Relaxed crystal structures

La2CoSnO6 (P21/c), relaxed in r2SCAN+U:
{"group": "P2_1/n", "cell": {"a": 5.645, "b": 5.791, "c": 8.039, "beta": 89.81}, "sites": [["Co", "2c", 0, 0.5, 0], ["Sn", "2b", 0.5, 0, 0], ["La", "4e", 0.9873, 0.0489, 0.2497], ["O", "4e", 0.096, 0.4695, 0.2531], ["O", "4e", 0.6989, 0.2914, 0.0523], ["O", "4e", 0.2073, 0.2012, 0.9505]]}

Lu2CoCrO6 (P21/c), relaxed in r2SCAN+U:
{"group": "P2_1/n", "cell": {"a": 5.117, "b": 5.462, "c": 7.39, "beta": 89.72}, "sites": [["Co", "2c", 0, 0.5, 0], ["Cr", "2b", 0.5, 0, 0], ["Lu", "4e", 0.9784, 0.0739, 0.2496], ["O", "4e", 0.1137, 0.4615, 0.2464], ["O", "4e", 0.6929, 0.3069, 0.0567], ["O", "4e", 0.1869, 0.1979, 0.9427]]}

Rh2O3 (R-3c), relaxed in r2SCAN+U:
{"group": "R-3c", "cell": {"a": 5.139, "c": 13.88}, "sites": [["Rh", "12c", 0, 0, 0.349], ["O", "18e", 0.2999, 0, 0.25]]}

CoMnRh2O6 (R3), relaxed in r2SCAN+U:
{"group": "R3", "cell": {"a": 5.112, "c": 13.603}, "sites": [["Co", "3a", 0, 0, 0.352], ["Mn", "3a", 0, 0, 0.6384], ["Rh", "3a", 0, 0, 0.1482], ["Rh", "3a", 0, 0, 0.837], ["O", "9b", 0.3076, -0.0066, 0.2427], ["O", "9b", 0.6942, -0.0144, 0.7415]]}

CoRh2GeO6 (R3), relaxed in r2SCAN+U:
{"group": "R3", "cell": {"a": 5.11, "c": 13.546}, "sites": [["Co", "3a", 0, 0, 0.352], ["Ge", "3a", 0, 0, 0.6355], ["Rh", "3a", 0, 0, 0.1461], ["Rh", "3a", 0, 0, 0.8372], ["O", "9b", 0.3041, -0.0217, 0.2432], ["O", "9b", 0.7021, -0.0174, 0.7377]]}

CoPtRh2O6 (R3), relaxed in r2SCAN+U:
{"group": "R3", "cell": {"a": 5.17, "c": 13.8}, "sites": [["Co", "3a", 0, 0, 0.352], ["Pt", "3a", 0, 0, 0.6422], ["Rh", "3a", 0, 0, 0.1477], ["Rh", "3a", 0, 0, 0.8403], ["O", "9b", 0.3056, 0.0033, 0.2432], ["O", "9b", 0.6985, -0.0061, 0.7438]]}

CoPt2ScO6 (Imma), relaxed in r2SCAN+U:
{"group": "Imma", "cell": {"a": 9.73, "b": 6.258, "c": 7.05}, "sites": [["Pt", "4a", 0, 0, 0], ["Sc", "4b", 0, 0, 0.5], ["Co", "4c", 0.25, 0.25, 0.25], ["Pt", "4d", 0.25, 0.25, 0.75], ["O", "16j", 0.1281, 0.0107, 0.2157], ["O", "8i", 0.3478, 0.25, 0.0038]]}

CoPtRh2O6 (Cmmm), relaxed in r2SCAN+U:
{"group": "Cmmm", "cell": {"a": 7.086, "b": 9.955, "c": 3.11}, "sites": [["Pt", "2a", 0, 0, 0], ["Co", "2b", 0.5, 0, 0], ["Rh", "4f", 0.25, 0.25, 0.5], ["O", "8p", 0.1994, 0.132, 0], ["O", "4j", 0, 0.3528, 0.5]]}

Lu2CoRhO6 (P21/c), relaxed in r2SCAN+U:
{"group": "P2_1/n", "cell": {"a": 5.117, "b": 5.549, "c": 7.4, "beta": 90.72}, "sites": [["Co", "2c", 0, 0.5, 0], ["Rh", "2b", 0.5, 0, 0], ["Lu", "4e", 0.9733, 0.0807, 0.2499], ["O", "4e", 0.1262, 0.4539, 0.2424], ["O", "4e", 0.6905, 0.3168, 0.0578], ["O", "4e", 0.1738, 0.2014, 0.9373]]}

Lu2CoRhO6 (P21/c), relaxed in HSE06:
{"group": "P2_1/n", "cell": {"a": 5.126, "b": 5.516, "c": 7.4, "beta": 90.5}, "sites": [["Co", "2c", 0, 0.5, 0], ["Rh", "2b", 0.5, 0, 0], ["Lu", "4e", 0.9753, 0.0777, 0.25], ["O", "4e", 0.1214, 0.4559, 0.2421], ["O", "4e", 0.6936, 0.3149, 0.0569], ["O", "4e", 0.177, 0.2026, 0.9386]]}

Lu2CoIrO6 (P21/c), relaxed in r2SCAN+U:
{"group": "P2_1/n", "cell": {"a": 5.226, "b": 5.638, "c": 7.566, "beta": 89.33}, "sites": [["Co", "2c", 0, 0.5, 0], ["Ir", "2b", 0.5, 0, 0], ["Lu", "4e", 0.9701, 0.0788, 0.2471], ["O", "4e", 0.1362, 0.4472, 0.2547], ["O", "4e", 0.6762, 0.3016, 0.0695], ["O", "4e", 0.1783, 0.1897, 0.9371]]}

CoPt2IrO6 (Imma), relaxed in r2SCAN+U:
{"group": "Imma", "cell": {"a": 9.959, "b": 6.332, "c": 7.057}, "sites": [["Pt", "4a", 0, 0, 0], ["Co", "4b", 0, 0, 0.5], ["Ir", "4c", 0.25, 0.25, 0.25], ["Pt", "4d", 0.25, 0.25, 0.75], ["O", "16j", 0.1281, -0.0003, 0.2127], ["O", "8i", 0.3499, 0.25, 0.0029]]}

NiCoPt2O6 (Cmmm), relaxed in r2SCAN+U:
{"group": "Cmmm", "cell": {"a": 6.882, "b": 9.755, "c": 3.153}, "sites": [["Ni", "2a", 0, 0, 0], ["Co", "2b", 0.5, 0, 0], ["Pt", "4f", 0.25, 0.25, 0.5], ["O", "8p", 0.1992, 0.1259, 0], ["O", "4j", 0, 0.3566, 0.5]]}

NiCoPt2O6 (R3), relaxed in r2SCAN+U:
{"group": "R3", "cell": {"a": 5.196, "c": 13.728}, "sites": [["Co", "3a", 0, 0, 0.352], ["Ni", "3a", 0, 0, 0.6304], ["Pt", "3a", 0, 0, 0.1478], ["Pt", "3a", 0, 0, 0.8323], ["O", "9b", 0.3103, 0.0061, 0.2378], ["O", "9b", 0.6903, -0.0115, 0.7414]]}

NiCoPt2O6 (Cmmm), relaxed in HSE06:
{"group": "Cmmm", "cell": {"a": 6.879, "b": 9.721, "c": 3.129}, "sites": [["Ni", "2a", 0, 0, 0], ["Co", "2b", 0.5, 0, 0], ["Pt", "4f", 0.25, 0.25, 0.5], ["O", "8p", 0.1976, 0.127, 0], ["O", "4j", 0, 0.3544, 0.5]]}

NiCoPt2O6 (R3), relaxed in HSE06:
{"group": "R3", "cell": {"a": 5.163, "c": 13.795}, "sites": [["Co", "3a", 0, 0, 0.352], ["Ni", "3a", 0, 0, 0.6306], ["Pt", "3a", 0, 0, 0.1486], ["Pt", "3a", 0, 0, 0.8317], ["O", "9b", 0.3111, 0.0071, 0.2367], ["O", "9b", 0.6895, -0.0124, 0.7427]]}
